Relaxed structures from a DFT study of the aqueous equilibrium [MoOF(OH)2(H2O)2] + HF ⇌ [MoOF2(OH)(H2O)2] + H2O

They can include metastable forms and fragments. Learned potentials proposed many of the starting structures.

A dissolved species (2 F, 5 H, 1 Mo and 4 O atoms, doublet), relaxed in B3LYP-D4 in a continuum of water:
12
pbc="F F F"
Mo -0.568 0.29 0.81
F -0.967 -1.049 2.138
F 1.132 0.649 1.724
O 0.295 1.34 -0.858
O 0.969 -1.364 0.025
O -1.7 -0.705 -0.412
O -1.512 1.577 1.323
H 1.91 -1.125 0.032
H -1.705 -0.435 -1.345
H 0.101 1.032 -1.761
H 1.249 1.531 -0.824
H 0.797 -1.741 -0.853

A dissolved species (2 F, 3 H, 1 Mo and 3 O atoms, doublet), relaxed in B3LYP-D4 in a continuum of water:
9
pbc="F F F"
Mo -0.135 -0.779 -0.112
F -0.313 -0.55 -2.02
F -1.606 -2.013 -0.241
O 1.121 -1.756 0.399
O -1.089 -0.005 1.362
O 0.892 1.07 -0.314
H -0.714 0.779 1.798
H 1.042 1.455 -1.196
H 0.803 1.8 0.324

A dissolved species (2 F, 5 H, 1 Mo and 4 O atoms, doublet), relaxed in B3LYP-D4 in a continuum of water:
12
pbc="F F F"
Mo -0.563 0.291 0.813
F -0.953 -1.042 2.15
F 1.14 0.657 1.718
O 0.291 1.343 -0.858
O 0.974 -1.359 0.024
O -1.699 -0.716 -0.395
O -1.507 1.579 1.325
H 1.915 -1.117 0.022
H -1.7 -0.464 -1.334
H 0.053 1.077 -1.764
H 1.252 1.497 -0.852
H 0.796 -1.745 -0.849

A dissolved species with 12 outer waters (2 F, 29 H, 1 Mo and 16 O atoms, doublet), relaxed in B3LYP-D4 in a continuum of water:
48
pbc="F F F"
Mo -2.041 2.135 0.95
F -2.41 1.044 2.536
F -0.412 2.802 1.879
O -1.2 2.846 -0.832
O -0.529 0.459 0.54
O -3.163 0.902 -0.066
O -3.047 3.453 1.227
H 0.35 0.477 0.953
H -3.083 0.943 -1.038
H -1.454 2.319 -1.65
H -0.189 2.95 -0.851
H -0.465 -0.008 -0.338
O -0.435 -0.59 3.698
H -0.492 -1.349 3.075
H -1.148 0.005 3.393
O 2.836 1.06 0.074
H 2.488 0.94 0.987
H 3.789 1.298 0.164
O 2.357 -0.86 -1.81
H 2.556 -0.212 -1.088
H 2.712 -1.706 -1.497
O -0.613 -2.52 1.634
H 0.045 -2.027 1.119
H -1.483 -2.209 1.263
O 1.383 3.14 -0.924
H 1.676 3.267 -1.839
H 1.916 2.375 -0.581
O -0.358 -0.758 -1.827
H 0.621 -0.885 -1.906
H -0.783 -1.648 -1.834
O 1.536 0.995 2.519
H 0.967 1.787 2.425
H 0.96 0.358 3.006
O -1.953 1.202 -2.721
H -1.932 1.398 -3.669
H -1.319 0.455 -2.563
O -2.978 -1.815 0.468
H -3.042 -0.846 0.293
H -2.731 -2.216 -0.391
O 5.498 1.741 0.283
H 6.081 1.15 -0.22
H 5.674 2.623 -0.083
O -1.771 -3.106 -1.726
H -2.127 -3.529 -2.521
H -1.35 -3.826 -1.19
O -0.645 -4.824 0.074
H 0.262 -5.106 -0.117
H -0.554 -4.087 0.725

A dissolved species with 12 outer waters (2 F, 29 H, 1 Mo and 16 O atoms, doublet), relaxed in B3LYP-D4 in a continuum of water:
48
pbc="F F F"
Mo 0.468 0.828 1.796
F 0.578 -0.567 3.141
F 2.417 1.162 2.081
O 0.653 1.835 -0.019
O 1.457 -0.86 0.509
O -1.144 -0.037 1.148
O -0.137 2.115 2.702
H 2.439 -0.881 0.343
H -1.763 0.491 0.587
H -0.038 1.686 -0.732
H 1.547 1.893 -0.509
H 1.042 -0.911 -0.387
O -4.122 -2.869 0.179
H -3.135 -2.787 0.121
H -4.289 -3.326 1.018
O 2.826 1.98 -1.409
H 3.578 1.913 -0.778
H 2.844 1.137 -1.918
O -5.162 -0.336 0.197
H -4.807 -1.262 0.185
H -5.821 -0.309 -0.513
O 4.048 -1.056 -0.221
H 4.447 -0.2 0.045
H 3.788 -0.93 -1.159
O -1.451 -2.436 -0.07
H -0.784 -3.018 0.356
H -1.349 -1.58 0.423
O -3.102 1.406 -0.179
H -3.103 2.088 0.533
H -3.882 0.812 -0.037
O -1.111 1.357 -1.928
H -1.96 1.413 -1.416
H -1.172 1.997 -2.653
O 0.16 -1.109 -1.929
H -0.334 -0.262 -2.014
H -0.454 -1.715 -1.456
O -2.695 3.256 1.828
H -1.86 2.92 2.207
H -3.322 3.247 2.568
O 2.77 -0.513 -2.651
H 2.967 -0.661 -3.588
H 1.853 -0.839 -2.507
O 4.618 1.532 0.643
H 3.892 1.495 1.306
H 5.342 2.035 1.045
O 0.783 -3.479 1.27
H 1.359 -4.08 0.774
H 1.123 -2.578 1.068
